Relaxed point defects in PdTe2K2 (Immm)

Each is one defect in a periodic cell, named by the atoms that it adds and removes. Nearby atoms may have rearranged, and its site needn't be the most stable one. Unless it was free, the lattice is the bulk crystal's, which may come from another functional.

One Pd vacancy (K20Pd9Te20, charge -2), relaxed in r2SCAN+rVV10:
49
Lattice="5.0797 3.9313 9.9882 -10.1595 0 7.9905 -5.0797 -11.794 1.9976" pbc="T T T"
Te -5.073 -5.673 3.996
K -2.046 -3.985 4.029
Te -5.071 -2.14 4.073
Pd -0.012 0.042 4.097
Te -5.067 -9.838 4.247
Pd -5.091 -3.935 6.022
K -7.298 -0.012 5.985
K -3.044 0.041 5.969
K -7.144 -7.813 6.075
K -3.002 -7.809 6.105
Te -0.037 -1.733 6.066
Pd -10.177 -7.927 7.947
Te -5.115 -5.696 8.015
K -2.071 -3.874 7.964
K -8.193 -3.831 7.983
Te -5.131 -2.156 8.006
Te -5.074 -10.01 8.111
Pd 0.012 0.011 8.073
Te 0.001 -5.99 9.746
Te -10.197 -9.692 9.939
Te -10.182 -6.123 9.893
K -3.008 0.002 9.941
K -13.243 -7.962 9.996
K -7.15 -7.865 10.031
K -2.864 -7.879 10.019
Pd -5.081 -3.931 9.985
K -7.296 0.014 9.955
K 3.081 0.1 9.976
Te 0.039 1.828 10.034
Te 0.022 -1.74 10.08
Te -10.159 -1.874 10.227
Pd -10.169 -7.875 11.9
Te -5.083 2.147 11.862
Te -5.029 -5.704 11.966
K -8.088 -3.988 12.011
K -1.965 -4.032 11.99
Te -5.043 -2.167 11.958
Pd 0.016 0.064 12.027
Te -10.12 -6.131 13.907
K -7.157 -0.054 13.866
K -3.013 -0.05 13.899
K -7.115 -7.903 14.005
K -2.86 -7.851 13.988
Pd -5.069 -3.927 13.952
Te -5.091 1.975 15.727
Pd -10.149 -7.906 15.876
Te -5.088 -5.722 15.901
K -8.113 -3.878 15.946
Te -5.085 -2.19 15.978

One Pd vacancy (K20Pd9Te20, charge -1, atomic moments summing to 0.7 μB), relaxed in r2SCAN+rVV10:
49
Lattice="5.0797 3.9313 9.9882 -10.1595 0 7.9905 -5.0797 -11.794 1.9976" pbc="T T T"
Te -5.064 -5.673 3.968
K -2.046 -3.984 4.019
Te -5.068 -2.162 4.036
Pd -0.017 -0.006 3.963
Te -5.068 -9.814 4.225
Pd -5.079 -3.944 6.002
Te -0.055 -1.761 5.983
K -7.253 -0.017 5.987
K -3.069 0.034 5.987
K -7.155 -7.784 6.072
K -2.991 -7.766 6.089
Te -5.079 -10.049 7.995
Pd -10.173 -7.91 7.995
Te -5.096 -5.696 8.012
K -8.16 -3.902 7.972
K -2.079 -3.875 7.977
Te -5.133 -2.168 7.995
Pd -0.007 -0.009 7.981
Te 0.003 -5.973 9.863
Te -10.19 -9.655 10.01
K -13.208 -7.887 10
K -7.123 -7.88 10.002
K -2.897 -7.896 10.008
Te -10.154 -6.126 9.962
Pd -5.08 -3.931 9.986
Te -0.006 -1.737 10.013
K -7.261 0.033 9.965
K -3.036 0.017 9.971
K 3.049 0.024 9.974
Te 0.031 1.792 9.963
Te -10.163 -1.89 10.111
Pd -10.15 -7.854 11.993
Te -5.025 -5.695 11.978
K -8.079 -3.988 11.996
K -1.998 -3.961 12.001
Te -5.062 -2.168 11.962
Pd 0.015 0.047 11.978
Te -5.079 2.187 11.979
K -7.169 -0.097 13.883
K -3.003 -0.079 13.902
K -7.09 -7.898 13.987
K -2.906 -7.846 13.986
Te -10.105 -6.101 13.99
Pd -5.08 -3.919 13.971
Te -5.09 1.951 15.747
Te -5.091 -5.701 15.937
Pd -10.142 -7.856 16.01
K -8.114 -3.878 15.955
Te -5.096 -2.19 16.004

One interstitial Te atom (K20Pd10Te21, charge -2), loosely relaxed in r2SCAN+rVV10:
51
Lattice="5.0797 3.9313 9.9882 -10.1595 0 7.9905 -5.0797 -11.794 1.9976" pbc="T T T"
Pd -5.079 -11.633 2.087
Te -5.225 -5.751 3.94
Te -5.22 -2.192 4
Te -5.073 -9.973 4.13
Pd -0.052 0.052 4.086
K -2.328 -3.97 4.163
K -7.232 -0.059 5.856
K -3.158 -0.014 5.862
K -7.311 -7.857 5.96
K -3.145 -7.92 6.018
Pd -5.196 -3.994 5.963
Te -0.129 -1.652 6.125
Pd -10.336 -8.055 7.775
Te -5.149 -5.767 7.936
Te -5.11 -2.209 7.929
K -2.075 -3.943 8.019
Te -5.291 -9.954 8.066
Pd -0.099 0.119 8.075
K -8.125 -4.07 8.394
Te 0.024 -6.155 9.723
K -7.135 0.093 9.699
Te -10.226 -9.757 9.78
K -13.306 -8.014 9.844
Te -10.25 -6.478 9.917
Pd -4.895 -3.992 9.899
K -2.966 0.091 9.859
K -2.957 -7.868 9.982
Te 0.031 -1.75 9.967
K -7.168 -7.845 10.067
Te -10.084 -1.663 10.059
Te 0.079 1.855 10.095
K 3.064 -0.13 10.236
Te -4.316 -2.297 11.839
Te -4.9 -5.735 11.867
Te -9.268 -4.255 11.937
K -1.734 -4.229 11.886
Pd -10.314 -8.186 11.958
Pd -0.051 -0.007 11.982
Te -5.256 1.854 11.983
K -7.343 -1.924 12.552
K -7.241 -7.92 13.847
Pd -4.921 -3.984 13.845
K -2.98 -7.882 13.977
Te -10.267 -6.445 13.989
K -3.153 0.014 14.142
K -7.298 0.512 14.536
K -8.176 -4.071 15.648
Te -5.186 -5.866 15.7
Te -5.258 -2.197 15.835
Pd -10.277 -8.222 15.985
Te -5.034 2.055 16.367

One interstitial K atom (K21Pd10Te20, charge +1), relaxed in r2SCAN+rVV10:
51
Lattice="5.0797 3.9313 9.9882 -10.1595 0 7.9905 -5.0797 -11.794 1.9976" pbc="T T T"
K -3.2 -7.85 2.136
Te -0.211 -1.71 2.141
K -2.174 -3.944 4.048
Te -5.234 -10.037 4.077
Te -5.258 -5.683 4.084
Te -5.215 -2.161 4.099
Pd -0.164 0.05 4.113
K -3.185 0.026 6.002
K -7.29 -7.964 6.067
K -3.215 -7.875 6.064
Pd -4.987 -3.93 6.055
Te -0.189 -1.701 6.112
K -7.265 0.022 6.069
K -7.901 -4.072 6.599
Pd -10.33 -7.871 8.015
Te -5.132 -5.715 8.03
Te -5.221 -10.004 8.117
K -2.102 -3.935 8.07
Te -5.134 -2.177 8.052
Pd -0.147 0.035 8.106
K -7.873 -3.847 9.626
K -3.166 0.033 9.874
Te -10.326 -9.597 10.02
Te -10.324 -6.115 10.024
Pd -4.956 -3.965 10.025
K 2.924 0.017 10.035
K -7.277 0.062 10.04
K -7.275 -7.908 10.059
K -3.157 -7.886 10.063
Te -0.135 -6.142 10.09
Te -0.153 -1.724 10.096
Te -0.13 1.78 10.111
Pd 4.935 3.915 10.085
Pd -10.33 -7.844 12.031
Te -5.211 -5.728 11.985
Te -5.228 -2.223 11.995
Te -5.284 2.202 12.006
K -2.155 -3.968 12.054
Pd -0.13 0.02 12.082
K -8.197 -3.935 12.743
K -3.136 0.045 13.452
K -7.297 -7.864 14.047
Pd -5.214 -3.987 14.002
K -7.274 0.04 14.041
K -3.202 -7.839 14.05
Te -10.364 -6.13 14.081
Te -5.279 -5.707 16.01
Te -5.318 -2.236 15.965
Te -5.22 2.167 16.047
Pd -10.313 -7.879 16.057
K -8.308 -3.943 16.271

One interstitial Pd atom (K20Pd11Te20, charge +2), relaxed in r2SCAN+rVV10:
51
Lattice="5.0797 3.9313 9.9882 -10.1595 0 7.9905 -5.0797 -11.794 1.9976" pbc="T T T"
Pd -0.024 -0.035 0.043
Te -0.482 -1.683 2.038
Te -4.963 -2.248 3.926
Te -4.986 -10.024 4.014
Te -5.127 -5.76 4.032
Pd -0.031 0.007 4.008
K -2.009 -4.229 4.188
K -3.02 -0.028 5.926
Pd -4.994 -3.933 5.962
Te 0.004 -1.748 5.98
K -7.103 -0.009 5.965
K -7.097 -7.864 6.081
K -2.998 -7.887 6.059
Te -5.073 -2.148 7.928
Te -5.034 -10.059 8.033
Pd -10.145 -7.807 8.002
Te -5.086 -5.643 7.98
K -2.042 -3.977 7.993
K -8.14 -3.935 8.013
Pd 0.081 -0.033 8.005
Pd -5.113 -3.86 9.936
Te -0.056 -1.834 9.943
K -3.047 -0.01 9.943
Te -10.142 -9.579 9.975
K -13.192 -7.87 9.984
K -7.102 -7.88 9.985
K -3.024 -7.921 10.042
Te 0.005 -6.179 10.019
Te -10.139 -6.101 10.022
K -7.158 -0.046 9.957
Te 0.115 1.665 10.043
Te -5.191 -5.624 11.874
K -2.065 -3.889 11.947
Pd -10.105 -7.859 12.005
K -8.192 -3.905 12.006
Te -5.123 -2.173 11.986
Pd 0.027 -0.133 11.982
Pd 2.031 1.758 11.987
Te -5.037 2.162 11.967
K -3.053 -7.09 13.931
Pd -5.088 -3.959 13.948
K -7.041 -7.869 13.964
K -7.091 0.024 13.966
K -3.023 0.013 13.972
Te -10.069 -6.185 14.059
Te -5.023 -2.213 15.925
Pd -10.104 -7.94 16.02
Te -5.144 -5.628 16.028
K -8.136 -3.937 15.957
Te -5.053 2.135 16.034
K -7.086 -0.308 17.826

One interstitial Pd atom (K20Pd11Te20, charge +1, atomic moments summing to 0.8 μB), relaxed in r2SCAN+rVV10:
51
Lattice="5.0797 3.9313 9.9882 -10.1595 0 7.9905 -5.0797 -11.794 1.9976" pbc="T T T"
Pd -0.043 -0.005 0.039
Te -0.452 -1.689 2.03
Te -4.957 -2.24 3.945
Te -4.979 -9.993 4.01
Te -5.129 -5.768 4.031
Pd -0.045 0.03 3.999
K -2.005 -4.23 4.181
K -3.013 -0.014 5.918
Pd -5.017 -3.947 5.97
Te -0.015 -1.75 5.963
K -7.111 -0.015 5.968
K -7.099 -7.864 6.08
K -2.987 -7.891 6.062
Te -5.067 -2.148 7.931
Te -5.023 -10.042 8.039
Pd -10.144 -7.826 8
Te -5.081 -5.664 7.989
K -2.038 -3.974 7.983
K -8.137 -3.932 8.017
Pd 0.06 -0.036 8
Pd -5.124 -3.872 9.942
Te -0.049 -1.836 9.944
K -3.041 -0.014 9.942
Te -10.148 -9.603 9.975
K -13.175 -7.867 9.983
K -7.106 -7.892 9.989
K -3.012 -7.905 10.047
Te -10.119 -6.102 10.019
Te 0.03 -6.149 10.004
K -7.16 -0.046 9.957
Te 0.124 1.675 10.037
Te -5.195 -5.639 11.88
K -2.064 -3.892 11.943
Pd -10.116 -7.87 12.002
K -8.191 -3.897 11.997
Te -5.115 -2.168 11.99
Pd -0.014 -0.123 11.987
Pd 2.031 1.75 11.998
Te -5.034 2.145 11.969
K -3.036 -7.107 13.926
K -7.05 -7.878 13.966
Pd -5.102 -3.962 13.954
K -7.095 0.015 13.97
K -3.023 0.013 13.982
Te -10.07 -6.176 14.055
Te -5.017 -2.207 15.93
Pd -10.112 -7.935 16.018
Te -5.142 -5.652 16.025
K -8.128 -3.931 15.954
Te -5.073 2.137 16.041
K -7.078 -0.297 17.829

Te in place of one K atom (K19Pd10Te21, charge +1), loosely relaxed in r2SCAN+rVV10:
50
Lattice="5.0797 3.9313 9.9882 -10.1595 0 7.9905 -5.0797 -11.794 1.9976" pbc="T T T"
K -2.095 -3.907 4.008
Te -5.123 -2.171 4.002
Pd -0.062 -0.083 4.039
Te -5.064 -10.102 4.091
Te -5.102 -5.621 4.051
K -2.998 -7.813 5.685
K -7.079 -7.89 6.04
Pd -5.121 -3.882 6.031
Te -0.005 -1.843 6.008
K -3.079 -0.056 6.005
K -7.094 -0.02 5.987
Te -0.041 1.628 6.067
Pd -10.39 -7.867 7.999
Te -5.093 -5.685 7.985
K -2.046 -3.962 8.027
K -8.121 -3.892 7.952
Pd 0.116 -0.133 8.028
Pd -10.131 0.015 8.038
Te -5.074 -2.14 8.056
K -3.07 -7.86 9.926
K 3.057 0.032 9.925
Te -10.354 -9.604 10.026
K -7.253 -7.851 9.976
Te -10.38 -6.123 10.011
Pd -5.054 -3.936 10
Te -10.203 -1.775 9.973
K -3.065 0.039 10.022
Te -0.008 1.707 9.962
Te 0.065 -6.045 10.129
Te 0.045 -1.825 10.117
K -7.14 -0.007 10.053
K -8.092 -3.922 11.849
Pd -10.196 -7.847 11.988
Te -5.062 -5.693 11.979
Te -5.028 -2.181 12.001
Pd 0.006 -0.008 12.017
K -1.978 -3.952 12.143
K -7.055 -7.852 13.96
K -3.056 -7.875 13.964
Te -10.09 -6.068 13.954
Pd -5.004 -3.938 13.986
K -7.105 -0.017 13.957
K -3.059 0.011 14.011
Te -10.137 -9.516 14.056
K -7.979 -3.946 15.584
Pd -10.02 -7.726 16.009
Te -5.01 -5.688 15.984
Te -5.012 -2.185 15.99
Te -5.091 2.251 15.955
Te -8.061 -3.915 18.913

Te in place of one K atom (K19Pd10Te21, charge +3), relaxed in r2SCAN+rVV10:
50
Lattice="5.0797 3.9313 9.9882 -10.1595 0 7.9905 -5.0797 -11.794 1.9976" pbc="T T T"
Te -3.24 -7.885 1.905
Te -4.918 -10.016 3.906
Te -5.065 -5.769 3.905
Te -5.055 -2.238 4.001
Pd 0.131 0.07 3.997
K -2.047 -3.838 4.057
K -7.084 -0.123 5.918
K -7.075 -7.918 5.964
K -3.019 -7.842 5.962
Pd -4.944 -4.042 5.966
Te 0.016 -1.696 5.954
K -3.074 -0.039 5.977
Te -0.024 1.691 6.068
Pd -10.328 -7.836 8.009
Te -5.083 -5.763 7.99
K -2.002 -3.996 8.016
K -8.128 -3.901 7.952
Te -5.035 -2.277 7.951
Pd 0.131 -0.079 8.017
Pd -10.062 0.013 7.976
K 3.05 0.178 9.879
Te -10.792 -9.476 10.015
K -3.049 -7.866 10.026
K -7.33 -7.812 10.019
Te -10.703 -6.107 9.963
Pd -5.074 -3.982 9.98
Te -10.144 -1.719 9.989
K -3.027 -0.087 10.017
Te -0.044 1.71 9.993
Te 0.1 -6.044 10.104
Te 0.118 -1.838 10.073
K -7.072 -0.173 10.055
K -8.086 -3.883 11.944
Pd -10.331 -7.778 11.959
Te -5.094 -5.702 11.989
K -2.067 -3.984 12.014
Te -5.022 -2.22 11.983
Pd 0.016 -0.05 11.986
Te -10.045 -6.03 13.939
Te -10.109 -9.478 13.98
K -3.021 -7.851 13.989
K -7.019 -7.843 13.999
Pd -5.04 -3.95 13.997
K -7.042 -0.004 13.955
K -3.02 -0.011 13.978
K -8.071 -3.877 15.941
Te -5.062 2.254 15.898
Pd -9.971 -7.715 15.965
Te -5.049 -5.664 16.024
Te -5.009 -2.186 15.996

Te in place of one K atom (K19Pd10Te21, charge -1), loosely relaxed in r2SCAN+rVV10:
50
Lattice="5.0797 3.9313 9.9882 -10.1595 0 7.9905 -5.0797 -11.794 1.9976" pbc="T T T"
Te -3.859 -7.852 1.993
Te -5.057 -9.998 3.843
K -2.037 -3.994 3.938
Te -5.11 -2.094 4.046
Pd 0.075 0.016 3.988
Te -5.108 -5.507 4.119
K -2.959 -7.849 5.679
K -7.087 -7.858 5.993
Te 0.026 -1.76 5.995
K -3.026 -0.006 6.034
Pd -5.129 -3.769 6.087
K -7.126 0.029 6.059
Te -5.044 -10.083 7.976
Pd -10.06 -7.83 7.955
Te -5.057 -5.687 7.952
K -8.065 -3.905 7.981
K -2.041 -3.932 7.984
Pd 0.13 -0.057 7.986
Te -5.031 -2.065 8.157
Te -10.074 -9.547 9.947
K -3.064 -7.873 9.913
Te -0.013 -6.271 9.873
K -7.137 0.071 9.914
Pd 5.026 3.876 9.944
K -7.066 -7.853 9.976
Te -10.055 -6.092 9.963
Pd -5.077 -3.963 10.007
Te -10.152 -1.753 9.989
K 3.089 -0.071 10.006
K -2.976 0.029 9.996
Te 0.057 1.73 9.966
Te 0.052 -1.79 10.173
Te -5.071 2.074 11.827
Pd -10.091 -7.826 11.957
Te -5.1 -5.742 11.986
K -8.12 -3.976 12.034
K -2.159 -3.947 11.987
Te -5.117 -2.208 11.997
Pd -0.029 0.075 12.042
K -7.077 0.001 13.923
K -3.076 0.062 13.943
K -7.157 -7.877 13.988
K -3.039 -7.888 13.968
Te -10.141 -6.089 14.026
Pd -5.082 -3.964 13.981
Pd -10.233 -8.013 15.894
Te -5.033 -2.158 15.925
Te -5.018 -5.71 15.98
Te -5.138 2.112 15.957
K -8.038 -3.957 16.287

K in place of one Te atom (K21Pd10Te19, charge +1), relaxed in r2SCAN+rVV10:
50
Lattice="5.0797 3.9313 9.9882 -10.1595 0 7.9905 -5.0797 -11.794 1.9976" pbc="T T T"
Te -5.055 -5.919 3.949
K -4.94 -9.472 3.966
K -2.017 -3.994 4.002
Te -5.083 -2.338 4.007
Pd -0.032 -0.176 3.963
Pd -5.06 -4.115 5.985
Te -0.046 -1.783 6.044
K -7.13 -0.023 5.973
K -3.053 0.024 5.986
K -7.263 -7.607 6.22
K -2.883 -7.604 6.271
Te -5.103 -9.934 7.755
Te -5.043 -2.285 7.907
Pd -0.035 0.127 7.857
Pd -10.154 -7.877 8.012
K -2.005 -4.022 7.964
K -8.128 -3.926 7.992
Pd -10.173 -0.216 7.996
Te -5.078 -5.717 8.104
K -13.058 -7.566 9.624
Te -0.028 -1.672 9.787
K -7.08 -0.19 9.935
Te -10.24 -9.619 10.032
Te -10.052 -6.112 10.015
Pd -5.088 -3.908 10.019
Te -10.171 -1.823 9.99
K -3.103 0.03 9.969
K 3.043 0.045 9.967
K -7.096 -7.956 10.074
K -3.015 -7.941 10.089
Te -0.027 1.715 10.051
Te 0.016 -6.07 10.183
K -2.154 -3.691 11.667
Pd -0.001 -0.133 11.946
Pd -10.163 -7.852 12.022
Te -5.012 -5.66 12.028
K -8.092 -3.932 12.009
Te -5.123 -2.132 12.012
Te -5.144 2.221 12.037
K 2.001 3.8 12.062
K -7.106 -7.898 14.032
Te -10.052 -6.09 14.008
Pd -5.068 -3.894 14.007
K -3.035 -0.088 13.978
K -7.199 -0.004 13.955
K -8.11 -4.005 15.93
Te -5.073 2.077 15.891
Te -5.041 -5.676 15.971
Te -5.177 -2.153 16.033
Pd -10.132 -7.822 16.077

K in place of one Te atom (K21Pd10Te19, charge +3), relaxed in r2SCAN+rVV10:
50
Lattice="5.0797 3.9313 9.9882 -10.1595 0 7.9905 -5.0797 -11.794 1.9976" pbc="T T T"
K -5.034 -9.508 4.001
Te -5.072 -5.936 3.974
K -2.05 -4.037 4.008
Te -5.092 -2.374 4.016
Pd -0.027 -0.251 3.971
K -7.038 0.011 5.92
Pd -5.062 -4.139 5.991
Te -0.034 -1.751 6.034
K -3.112 0.014 5.994
K -7.267 -7.565 6.253
K -2.908 -7.581 6.259
Te -5.107 -10.1 7.748
K -8.101 -3.938 7.944
Te -5.049 -2.292 7.897
Pd -0.025 0.051 7.924
Pd -10.139 -7.814 7.981
K -2.048 -4.029 8.015
Pd -10.191 -0.286 8.015
Te -5.073 -5.734 8.123
K -13.042 -7.547 9.697
Te -0.03 -1.752 9.831
K -7.065 -0.191 9.868
K -3.12 0.027 9.943
Te -10.226 -9.529 10.01
Te -10.042 -6.068 9.969
Pd -5.081 -3.905 10.012
Te -10.16 -1.903 10.005
K 3.029 0.018 9.957
K -3.102 -7.956 10.081
K -7.086 -7.933 10.098
Te -0.04 1.651 10.061
Te 0.01 -6.187 10.27
K -2.181 -3.662 11.731
Pd -10.165 -7.757 12
Te -4.983 -5.632 12.035
K -8.056 -3.964 12.004
Te -5.146 -2.106 11.976
Pd -0.011 -0.179 11.975
K 1.957 3.737 12.07
K -3.034 -0.074 13.921
K -7.14 0.009 13.925
Te -10.213 -9.479 13.997
K -7.071 -7.857 14.015
Te -10.06 -6.03 14.024
Pd -5.049 -3.842 13.983
Te -4.987 -5.625 15.936
Te -5.06 2.207 15.891
Pd -10.129 -7.76 16.03
K -8.053 -4.008 15.985
Te -5.178 -2.096 15.982

K in place of one Te atom (K21Pd10Te19, charge -1), relaxed in r2SCAN+rVV10:
50
Lattice="5.0797 3.9313 9.9882 -10.1595 0 7.9905 -5.0797 -11.794 1.9976" pbc="T T T"
K -4.993 -9.712 3.991
Te -5.033 -5.958 3.981
K -1.99 -3.858 3.971
Te -5.078 -2.246 4.084
Pd -0.054 -0.138 4.188
Pd -5.066 -4.112 5.994
K -7.181 -0.057 5.994
K -3.002 -0.004 5.994
K -7.249 -7.617 6.225
K -2.902 -7.636 6.276
Te -0.051 -1.89 6.272
Te -5.126 -9.898 7.894
Te -5.044 -2.292 7.943
Pd -0.024 0.146 7.95
Pd -10.145 -7.844 7.988
K -2.039 -4.078 8.004
K -8.182 -3.791 7.968
Te -5.116 -5.73 8.108
K -13.054 -7.599 9.677
Te -10.071 -6.021 9.942
Te 0.009 -1.664 9.876
K -7.067 -0.136 9.911
K -3.052 0.04 9.93
Te -10.222 -9.635 9.971
Pd -5.095 -3.928 10.043
Te -10.153 -1.627 9.998
K 3.079 0.171 9.96
K -2.979 -7.964 10.112
K -7.129 -7.902 10.116
Te 0.023 -6.063 10.058
Te -0.031 1.772 10.109
K -2.124 -3.739 11.691
Pd -10.181 -7.817 11.921
K -8.142 -3.808 11.975
Te -5.096 -2.104 11.981
Pd 0.019 -0.106 12.035
Te -5.022 -5.672 12.058
K 2.008 3.813 12.084
Te -10.236 -9.557 13.917
Te -10.083 -6.039 13.918
K -7.267 -0.05 13.88
K -2.977 -0.105 13.904
Pd -5.054 -3.858 13.992
K -7.138 -7.874 14.066
Te -5.088 1.98 15.67
Pd -10.143 -7.805 15.969
Te -5.017 -5.659 15.962
K -8.08 -4.03 15.97
Te -5.155 -2.104 16.016
Pd -5.067 3.759 17.797

K in place of one Te atom (K21Pd10Te19, charge +2, atomic moments summing to 0.7 μB), relaxed in r2SCAN+rVV10:
50
Lattice="5.0797 3.9313 9.9882 -10.1595 0 7.9905 -5.0797 -11.794 1.9976" pbc="T T T"
Pd -0.026 -0.189 3.947
K -4.924 -9.465 3.965
Te -5.063 -5.922 3.951
K -2.034 -4.021 4.011
Te -5.084 -2.359 4.007
K -7.086 -0.009 5.947
Pd -5.068 -4.127 5.986
Te -0.043 -1.747 6.017
K -3.085 0.027 5.995
K -7.268 -7.594 6.218
K -2.895 -7.59 6.263
Te -5.098 -10.007 7.735
Te -5.047 -2.29 7.901
Pd -0.032 0.096 7.881
Pd -10.148 -7.861 8.01
K -2.026 -4.02 7.976
K -8.115 -3.947 7.984
Pd -10.179 -0.217 8.018
Te -5.079 -5.726 8.11
K -13.048 -7.546 9.638
Te -0.031 -1.707 9.791
K -7.062 -0.203 9.907
Te -10.245 -9.59 10.036
Te -10.049 -6.102 10.008
Pd -5.086 -3.909 10.015
Te -10.17 -1.862 9.992
K -3.113 0.03 9.969
K 3.038 0.024 9.971
Te -0.031 1.688 10.045
K -7.098 -7.949 10.077
K -3.057 -7.938 10.081
Te 0.012 -6.108 10.227
K -2.169 -3.674 11.689
Pd -0.008 -0.153 11.948
Pd -10.17 -7.822 12.025
Te -5.002 -5.651 12.03
K -8.071 -3.954 12.008
Te -5.135 -2.125 12.002
K 1.98 3.781 12.062
Te -10.223 -9.542 14.036
K -7.09 -7.883 14.02
Te -10.054 -6.066 14.022
Pd -5.07 -3.879 14
K -3.04 -0.081 13.969
K -7.168 -0.004 13.964
K -8.082 -4.009 15.948
Te -5.07 2.15 15.91
Te -5.021 -5.66 15.961
Te -5.178 -2.14 16.021
Pd -10.132 -7.796 16.058

K in place of one Pd atom (K21Pd9Te20, charge -1), loosely relaxed in r2SCAN+rVV10:
50
Lattice="5.0797 3.9313 9.9882 -10.1595 0 7.9905 -5.0797 -11.794 1.9976" pbc="T T T"
Te -5.075 -5.674 4.01
K -2.068 -4.058 4.072
Te -5.066 -2.159 4.078
Pd -0.03 0.025 4.137
Te -5.049 -9.745 4.382
K -7.224 0.018 5.787
Pd -5.136 -3.93 6.032
K -3.079 0.039 6.022
K -7.172 -7.773 6.121
K -2.96 -7.744 6.114
Te -0.086 -1.724 6.102
Pd -10.197 -7.918 7.938
K -2.156 -3.783 7.949
Te -5.139 -5.689 8.016
K -8.21 -3.897 7.978
Te -5.223 -2.144 8.018
Te -5.111 -10.022 8.115
Pd 0.002 0.027 8.089
Te -0.027 -5.842 9.581
K -2.959 -7.86 9.831
Te -10.259 -9.697 9.917
Te -10.176 -6.133 9.892
K -2.994 0.022 9.923
K -13.24 -7.899 9.985
Pd -5.076 -3.934 9.986
K 3.083 0.03 9.985
K -7.161 -7.887 10.052
Te 0.022 -1.73 10.081
K -7.207 -0.005 10.126
Te 0.106 1.835 10.054
Te -10.128 -2.021 10.391
Pd -10.159 -7.89 11.882
Te -5.048 2.158 11.855
K -0.045 -7.862 11.985
Te -4.929 -5.722 11.958
K -7.997 -4.085 12.021
K -1.943 -3.965 11.996
Te -5.017 -2.178 11.955
Pd 0.042 0.057 12.034
K 2.147 3.905 12.206
Te -10.071 -6.139 13.87
Pd -5.019 -3.934 13.942
K -7.198 -0.118 13.854
K -2.985 -0.092 13.851
K -7.075 -7.906 13.954
Te -5.104 1.88 15.588
Pd -10.129 -7.89 15.835
Te -5.096 -5.705 15.897
K -8.09 -3.804 15.9
Te -5.082 -2.189 15.962

Pd in place of one K atom (K19Pd11Te20, charge +1), relaxed in r2SCAN+rVV10:
50
Lattice="5.0797 3.9313 9.9882 -10.1595 0 7.9905 -5.0797 -11.794 1.9976" pbc="T T T"
Pd -2.999 -7.903 2.909
Te -4.803 -9.861 3.766
Te -4.778 -5.882 3.756
Pd 0.164 0.197 3.911
Te -4.978 -2.305 3.957
K -1.942 -3.808 4.104
K -7.02 -7.832 5.817
K -7.124 -0.135 5.841
Pd -4.908 -4.119 5.912
Te 0.035 -1.551 5.897
K -3.047 0 5.957
K -2.89 -7.854 6.14
Te -5.093 -9.887 7.94
K -1.992 -3.986 7.929
Te -5.078 -2.288 7.853
Pd -0.064 0.142 7.92
Te -5.108 -5.733 8.012
K -8.16 -3.903 8.006
Pd -10.459 -7.895 8.058
Te -0.002 -1.693 9.808
Pd -15.123 -11.785 9.922
Te 0.051 -6.176 9.907
K -3.077 -0.095 9.935
K 2.957 0.155 9.916
Te -11.119 -9.485 10.049
K -7.475 -7.863 9.982
K -3.056 -7.865 10.041
Te -11.157 -6.308 10.031
Pd -5.067 -3.918 9.971
Te -10.116 -1.69 9.992
Te -0.124 1.8 10.002
K -7.066 -0.189 10.094
K -1.902 -3.937 11.807
Pd 0.092 -0.061 11.883
Te -4.926 2.12 11.917
Pd -10.352 -7.874 11.999
Te -5.073 -5.652 11.974
Te -4.975 -2.213 12.025
K -8.068 -3.842 12.111
K -7.026 -7.851 14.039
K -2.929 -7.761 13.959
Te -10.005 -6.102 13.96
Pd -5.015 -3.947 14.038
K -2.897 -0.115 13.978
K -7.047 0.048 13.981
Pd -10.088 -7.907 15.914
Te -5.085 2.164 15.936
Te -4.996 -5.695 16.039
Te -5.009 -2.194 16.066
K -8.073 -3.932 16.174
